Relaxed structures: amorphous Fe43B30Co17Al10

A learned potential made each cell by melting and quenching, and DFT then relaxed it at 0 K.

A cell of the glass, with its volume free (Al10B29Co17Fe42), relaxed in r2SCAN:
98
Lattice="9.9131 0 0 0 9.9131 0 0 0 9.9131" pbc="T T T"
Fe 3.99 0.648 0.505
Fe 7.255 8.244 0.664
Fe 4.471 6.525 0.805
Co 2.562 8.488 0.845
Fe 9.745 8.565 0.846
Co 1.385 0.768 0.873
B 2.431 6.526 0.895
Al 0.915 3.299 1.33
Fe 8.345 4.795 1.332
B 8.581 6.82 1.323
Fe 8.67 1.829 1.432
B 5.786 9.767 1.435
Al 5.554 4.435 1.455
Fe 3.037 4.64 1.52
Fe 5.902 1.911 1.633
Fe 0.564 5.954 1.643
B 9.723 0.221 2.114
B 2.906 0.153 2.158
Fe 3.31 2.345 2.217
B 7.262 3.268 2.187
Al 4.589 8.252 2.413
Co 7.568 9.737 2.377
Fe 6.874 6.639 2.516
Co 2.61 6.748 2.919
Fe 1.358 8.971 3.009
Co 0.984 1.676 3.162
Fe 9.1 3.44 3.201
Fe 9.003 7.97 3.176
B 7.164 4.64 3.257
Fe 4.897 0.512 3.47
B 3.419 4.323 3.542
Co 1.393 4.308 3.59
Fe 4.788 6.018 3.596
Al 7.229 1.682 3.733
Fe 5.389 3.345 3.691
B 0.826 6.334 3.671
B 9.327 0.315 3.762
B 2.798 0.651 3.77
Fe 8.829 5.668 4.074
Fe 3.496 8.526 4.67
Fe 3.039 2.615 4.751
Co 9.25 1.883 5.026
B 1.05 2.768 5.04
B 4.267 4.445 5.044
Al 6.043 8.005 4.966
Co 7.745 9.706 4.975
Fe 1.348 0.384 5.149
Co 1.228 7.602 5.133
B 9.649 9.082 5.079
Fe 2.621 5.616 5.2
Fe 6.645 5.643 5.158
Fe 7.461 3.518 5.323
B 9.625 3.951 5.312
B 0.52 5.605 5.365
B 3.464 0.735 5.468
Co 5.425 1.67 5.498
B 5.543 3.779 5.936
Co 8.598 7.526 5.897
B 4.799 9.699 5.927
B 7.611 1.451 6.163
Fe 4.645 5.929 6.516
B 2.915 7.176 6.495
Fe 8.755 5.332 6.743
B 0.465 8.652 6.666
Co 1.257 4.165 6.76
Co 9.356 0.363 6.88
Fe 2.545 9.196 6.877
Fe 1.713 1.773 7.03
Fe 3.762 3.43 7.059
Fe 6.571 9.662 7.101
Fe 8.78 2.946 7.225
Co 4.713 8.188 7.223
B 2.771 5.442 7.404
Fe 0.923 6.677 7.394
Fe 6.232 2.317 7.514
Fe 6.916 7.027 7.504
Fe 6.315 4.652 7.689
Co 4.23 0.87 7.805
B 7.9 1.192 7.955
Al 8.521 8.735 8.432
B 7.986 5.171 8.629
B 5.16 6.632 8.595
Fe 3.08 7.18 8.652
Fe 1.063 8.964 8.689
B 2.337 0.751 8.892
Co 4.209 4.877 8.946
B 3.275 9.201 8.914
Al 9.888 1.4 9.024
Al 9.845 4.142 8.955
Fe 2.404 2.772 9.231
Fe 1.908 5.187 9.335
Co 9.215 6.561 9.295
Al 6.492 0.677 9.498
Fe 4.793 2.738 9.515
Al 7.344 3.175 9.609
Fe 5.145 8.531 9.566
B 1.208 7.172 9.713
Fe 6.681 6.035 9.858

A cell of the glass, with its volume free (Al10B31Co17Fe44), relaxed in r2SCAN:
102
Lattice="9.9946 0 0 0 9.9946 0 0 0 9.9946" pbc="T T T"
B 5.075 3.148 0.02
Al 0.721 3.173 0.33
Fe 7.997 7.205 0.437
Al 4.049 8.654 0.407
Co 1.473 9.004 0.39
Fe 2.987 2.507 0.545
B 9.42 8.706 0.538
Fe 9.345 0.842 0.67
Fe 6.66 4.417 0.836
Co 9.247 5.015 0.833
B 1.46 1.054 0.943
B 5.949 6.324 0.897
Fe 4.002 4.607 1.177
Al 2.565 6.676 1.177
B 6.255 8.033 1.176
B 7.321 0.944 1.529
Co 5.52 2.417 1.947
Al 8.306 2.982 1.878
Co 3.238 0.532 1.951
Fe 1.584 4.641 2.01
Al 0.069 7.11 2.126
Fe 5.676 9.786 2.066
Fe 4.752 7.185 2.319
Fe 8.098 8.942 2.313
Fe 0.597 9.759 2.451
B 8.961 1.018 2.648
Co 0.796 2.213 2.562
Al 7.698 5.813 2.625
B 9.698 4.502 2.881
Fe 5.458 4.87 2.929
B 3.49 5.645 2.929
Fe 2.502 8.343 2.866
Al 3.2 2.996 3.077
Fe 7.24 1.12 3.639
B 6.603 3.044 3.613
Fe 1.752 6.304 3.741
B 8.622 7.519 3.813
B 6.423 9.112 3.768
Co 4.722 1.281 4.027
Fe 4.387 8.922 4.094
Al 2.266 0.564 4.183
B 3.663 6.909 4.217
Co 1.115 4.014 4.332
B 5.047 3.364 4.394
Fe 0.409 8.413 4.441
Fe 9.786 0.921 4.546
Fe 8.739 3.078 4.513
Co 9.234 5.752 4.454
Co 3.701 4.816 4.74
Fe 6.775 4.689 4.872
Fe 6.902 7.06 4.907
Co 8.108 9.079 4.863
B 0.956 5.984 5.514
Fe 6.295 2.289 5.63
B 7.973 0.937 5.676
Fe 2.412 8.082 5.67
Fe 6.045 9.831 5.698
Fe 3.298 2.562 5.797
B 0.889 2.689 5.793
B 2.834 6.155 5.947
Co 3.667 0.099 6.116
B 5.176 4.092 6.085
B 1.981 4.492 6.078
B 8.063 5.674 6.172
Al 4.844 7.699 6.199
B 9.409 9.655 6.283
Fe 9.321 7.343 6.357
Fe 1.36 0.7 6.481
Fe 9.86 4.507 6.589
B 5.036 1.285 6.887
Fe 9.319 1.859 6.92
Fe 7.596 3.725 6.937
B 0.816 8.672 6.852
Co 3.606 4.697 7.214
Fe 6.15 5.735 7.155
Al 7.305 8.355 7.354
Fe 1.313 6.403 7.543
Fe 7.024 0.979 7.665
Fe 1.561 3.3 7.838
Fe 5.387 3.012 7.906
Fe 3.35 1.637 8.109
Fe 3.723 6.976 8.138
Fe 2.473 9.069 8.068
Fe 5.036 9.495 8.089
Co 8.546 5.83 8.232
Fe 9.476 9.232 8.41
B 8.702 1.207 8.84
B 6.942 4.233 8.8
Fe 0.976 1.162 8.872
Fe 8.887 3.295 8.879
B 0.279 4.951 8.875
B 3.607 3.647 8.957
Co 5.844 7.557 9.098
Fe 4.979 5.178 9.188
B 2.108 7.402 9.224
B 6.883 5.886 9.345
Co 2.287 5.158 9.422
Co 0.305 6.93 9.715
B 2.805 0.509 9.809
Fe 7.284 9.566 9.785
Co 7.049 2.172 9.864
Fe 4.979 0.99 9.967

A cell of the glass, with its volume free (Al10B29Co17Fe42), relaxed in r2SCAN:
98
Lattice="9.899 0 0 0 9.899 0 0 0 9.899" pbc="T T T"
Fe 0.799 2.305 0.018
Fe 6.915 7.156 0.079
Fe 8.783 3.767 0.235
Co 4.436 5.617 0.205
Fe 9.393 6.206 0.259
B 4.907 7.602 0.465
Fe 4.113 9.55 0.534
B 0.919 7.946 0.608
Co 1.857 5.948 0.692
Co 6.956 2.207 0.758
B 0.915 4.205 0.818
Al 6.444 4.5 1.091
Co 7.841 0.009 1.286
B 5.707 0.734 1.278
Fe 2.662 1.336 1.435
B 2.255 9.041 1.416
B 8.866 1.816 1.464
Fe 0.285 0.083 1.562
B 5.631 6.55 1.71
Fe 8.84 7.849 1.839
Co 6.006 8.588 1.839
Fe 3.011 4.06 2.112
Fe 3.631 7.225 2.135
Fe 4.851 2.565 2.289
Fe 0.694 2.621 2.402
Co 9.84 5.195 2.39
B 1.916 5.672 2.617
Fe 1.316 7.604 2.636
Fe 8.089 3.342 2.835
Al 7.54 5.967 2.857
Co 6.68 1.169 2.991
Fe 5.205 4.948 3.013
Al 4.424 9.812 3.114
B 2.691 2.223 3.365
Fe 1.81 0.101 3.482
B 9.791 8.925 3.486
Fe 9.15 1.058 3.676
Al 7.498 8.842 3.703
Fe 5.425 7.247 3.886
B 0.963 6.036 4.045
Co 1.556 4.108 4.149
Fe 3.209 5.89 4.113
B 5.226 1.67 4.287
B 9.754 2.946 4.332
Fe 9.149 7.08 4.272
Co 3.869 3.225 4.646
Co 3.147 8.241 4.561
Fe 6.531 3.364 4.696
B 1.069 8.172 4.652
Fe 9.072 4.764 4.854
B 4.871 5.017 5.009
Fe 1.472 1.792 5.095
Co 6.766 5.649 5.16
Al 7.158 0.939 5.276
B 5.058 8.663 5.322
Fe 3.691 0.687 5.415
B 3.269 4.821 5.898
B 5.209 2.107 5.969
Fe 1.703 6.391 6.022
Fe 6.899 7.974 6.024
Co 9.013 2.285 6.1
B 8.332 6.355 6.114
B 0.033 0.529 6.209
Fe 4.408 6.704 6.172
Fe 9.551 8.156 6.285
Fe 1.769 9.257 6.347
Al 1.029 3.88 6.432
B 3.829 8.738 6.505
Co 5.069 4.083 6.747
Fe 5.574 0.09 6.981
B 9.837 5.97 7.03
Al 3.383 2.606 7.239
Fe 8.09 9.779 7.244
Fe 6.858 2.196 7.317
Co 8.432 4.482 7.336
B 2.902 7.688 7.506
Fe 1.179 1.633 7.65
Al 6.194 5.916 7.698
B 0.222 9.6 7.754
Fe 3.141 5.566 8.033
Co 8.331 6.93 7.991
Fe 3.516 0.117 8.122
B 9.633 3.062 8.099
B 6.9 8.327 8.108
Fe 0.989 7.391 8.312
Fe 4.906 7.914 8.324
Fe 0.794 4.817 8.608
B 4.557 4.003 8.723
Fe 6.527 3.743 8.867
Al 8.613 1.359 9.085
B 2.677 1.666 9.234
B 7.762 5.367 9.173
Fe 6.347 0.075 9.262
Al 8.928 8.694 9.409
Fe 1.508 9.778 9.378
Co 4.697 2.067 9.614
Fe 2.932 7.691 9.621
Co 2.824 3.652 9.696

A cell of the glass, with its volume free (Al10B31Co17Fe44), relaxed in r2SCAN:
102
Lattice="10.0069 0 0 0 10.0069 0 0 0 10.0069" pbc="T T T"
B 5.268 2.321 0.11
Fe 9.01 5.738 0.154
Fe 1.298 7.06 0.152
B 9.848 9.999 0.197
Fe 6.59 4.603 0.261
Fe 1.861 9.694 0.272
B 3.811 9.49 0.711
Co 8.962 8.273 0.911
B 8.476 0.397 1.137
Al 3.125 2.212 1.136
Fe 4.116 6.194 1.09
Al 6.918 7.021 1.103
Fe 7.094 2.1 1.199
B 0.472 4.968 1.325
Fe 0.627 1.556 1.396
B 2.865 8.049 1.369
Fe 9.021 3.422 1.547
B 3.281 4.376 1.458
Co 5.013 0.853 1.635
B 9.864 6.66 1.927
Fe 4.909 8.309 1.898
Fe 5.225 3.594 2.025
Fe 1.958 6.06 2.318
Fe 6.98 9.552 2.276
Fe 0.998 8.352 2.406
Fe 1.588 3.576 2.507
Fe 7.358 4.912 2.505
B 9.071 9.286 2.614
Al 2.881 0.032 2.71
B 0.548 0.183 2.985
Fe 8.705 1.22 2.987
Fe 5.552 6.263 3.148
Co 9.703 5.026 3.179
Fe 8.271 7.437 3.299
B 9.692 2.921 3.414
Fe 3.653 4.818 3.399
B 6.248 8.135 3.503
Al 6.202 1.535 3.618
Co 3.658 2.223 3.608
Co 3.319 7.473 3.585
Fe 1.181 1.615 4.2
Co 7.631 3.322 4.17
B 5.683 4.357 4.159
Fe 0.435 6.973 4.34
Fe 4.91 9.536 4.428
B 2.345 3.586 4.525
Co 9.702 9.328 4.578
Co 2.107 9.194 4.827
Fe 7.368 9.403 4.795
B 3.269 0.736 4.856
Al 8.157 5.516 4.93
B 4.665 5.764 5.012
Fe 0.415 3.762 5.227
Al 8.901 1.525 5.289
Fe 2.399 5.842 5.34
Fe 6.053 7.235 5.325
B 4.617 1.767 5.4
B 5.918 2.973 5.365
Co 4.079 3.879 5.496
B 0.728 0.316 6.024
Fe 2.499 2.131 6.122
Co 6.281 4.755 6.187
Al 3.65 8.029 6.2
Fe 6.507 1.182 6.288
Al 8.415 7.604 6.299
Co 0.069 5.774 6.447
Co 0.766 8.211 6.486
Fe 8.323 3.512 6.581
Co 4.114 0.333 6.819
Fe 4.331 5.849 7.144
Fe 8.835 9.822 7.109
Fe 6.053 8.718 7.212
Fe 0.334 1.976 7.3
Fe 2.214 4.367 7.315
B 6.499 6.524 7.342
B 8.23 1.736 7.425
Fe 4.649 2.727 7.435
B 0.133 4 7.371
Fe 1.951 9.942 7.711
Fe 1.98 6.792 7.826
B 5.588 0.825 8.146
Fe 8.066 5.242 8.082
B 5.92 4.85 8.167
B 9.673 6.808 8.203
B 7.255 0.541 8.287
Fe 6.727 2.847 8.508
B 0.47 5.321 8.477
Al 2.438 2.344 8.636
Co 7.816 7.678 8.704
Fe 0.166 8.675 8.744
Fe 3.592 8.277 8.945
B 3.482 6.068 9.055
B 0.703 1.127 9.187
Co 5.517 6.647 9.154
Co 4.072 0.854 9.322
Fe 8.718 1.534 9.398
Fe 0.277 3.429 9.402
Co 4.363 4.097 9.413
B 8.275 9.514 9.364
B 8.223 3.543 9.693
Al 5.972 9.262 9.818
Fe 2.067 4.805 9.927
